Relaxed surfaces of InScTe2 (R-3m)

Miller indices refer to the conventional cell with roughly a = 4.2 Å, c = 23.6 Å. A slab's termination, or an adsorbate's site, needn't be the most stable one. Unless it was free, the lattice is the bulk crystal's, which may come from another functional.

A (0001) slab (4 In, 4 Sc and 8 Te atoms), relaxed in r2SCAN+rVV10:
16
Lattice="4.1983 0 0 0 7.2716 0 0 0 30.6795" pbc="T T F"
In 0 0.06 7.777
Te 0 2.456 9.718
Te 2.099 6.039 9.71
Sc 2.099 1.226 11.336
Sc 0 4.832 11.423
Te 0 7.271 13.042
Te 2.099 3.638 13.074
In 2.099 6.081 15.291
In 0 2.403 15.388
Te 2.099 1.213 17.637
Te 0 4.846 17.606
Sc 2.099 3.652 19.257
Sc 0 7.258 19.344
Te 0 2.444 20.97
Te 2.099 6.028 20.962
In 2.099 1.152 22.903

A (0001) slab (2 In, 2 Sc and 4 Te atoms), relaxed in r2SCAN+rVV10 with the first 3 atoms held:
8
Lattice="4.1983 0 0 -2.0991 3.6358 0 0 0 28.407" pbc="T T F"
Sc 2.099 1.212 11.395
Te 0 0 13.067
In 0 2.424 15.34
In 0 0 7.55
Te 0 2.424 9.632
Te 2.099 1.212 17.283
Sc 0 0 19.135
Te 0 2.424 20.621

A (10-14) slab (5 In, 5 Sc and 10 Te atoms), relaxed in r2SCAN+rVV10:
20
Lattice="4.1983 0 0 0 9.2601 0 0 0 27.6053" pbc="T T F"
In 2.099 3.496 7.53
Te 0 6.137 7.469
Te 0 0.867 7.687
Sc 2.099 8.099 7.89
Sc 0 0.936 10.642
In 0 5.576 10.604
Te 2.099 8.103 10.67
Te 2.099 2.983 10.788
Te 0 0.7 13.574
Sc 2.099 2.727 13.803
In 2.099 7.357 13.803
Te 0 4.753 14.032
Te 2.099 2.47 16.818
Te 2.099 6.611 16.935
Sc 0 4.518 16.964
In 0 9.138 17.001
Sc 2.099 6.614 19.716
Te 0 4.587 19.918
In 2.099 1.958 20.076
Te 0 8.576 20.137

A (10-17) slab (12 In, 12 Sc and 24 Te atoms), relaxed in r2SCAN+rVV10:
48
Lattice="8.3965 0 0 -2.0991 11.5853 0 0 0 29.7562" pbc="T T F"
In 6.298 11.302 7.71
Te -0.004 9.061 8.298
Te 4.205 9.055 8.294
Te 0.006 5.139 9.025
Te 4.193 5.132 9.04
Sc 2.097 7.132 8.973
Sc 6.301 7.165 8.989
In 2.112 2.705 9.786
In 6.281 2.676 9.868
Te 0 0.218 10.801
Te 4.199 0.217 10.751
Sc 0.017 9.827 11.167
Sc 4.182 9.826 11.162
Te 2.099 7.775 11.681
Te 6.298 7.794 11.7
In -0.008 5.313 12.273
In 4.206 5.316 12.29
Te 2.094 2.876 13.183
Te 6.303 2.876 13.211
Sc 4.203 0.845 13.61
Sc -0.005 0.855 13.694
Te 0.001 10.42 14.042
Te 4.198 10.416 14.042
In 2.094 7.98 14.877
In 6.303 7.994 14.879
Te -0.001 5.554 15.714
Te 4.199 5.558 15.714
Sc 2.104 3.534 16.062
Sc 6.293 3.544 16.147
Te 4.193 1.513 16.546
Te 0.005 1.513 16.573
In 0.008 10.661 17.483
In 4.19 10.658 17.466
Te 2.098 8.18 18.057
Te 6.297 8.199 18.076
Sc -0.017 6.147 18.59
Sc 4.215 6.148 18.594
Te 2.099 4.171 18.955
Te 6.297 4.172 19.005
In 4.215 1.713 19.888
In -0.013 1.684 19.97
Te -0.006 10.836 20.731
Te 4.203 10.843 20.716
Sc 2.095 8.809 20.767
Sc 6.299 8.842 20.784
Te 0.004 6.913 21.459
Te 4.191 6.919 21.462
In 2.099 4.672 22.046
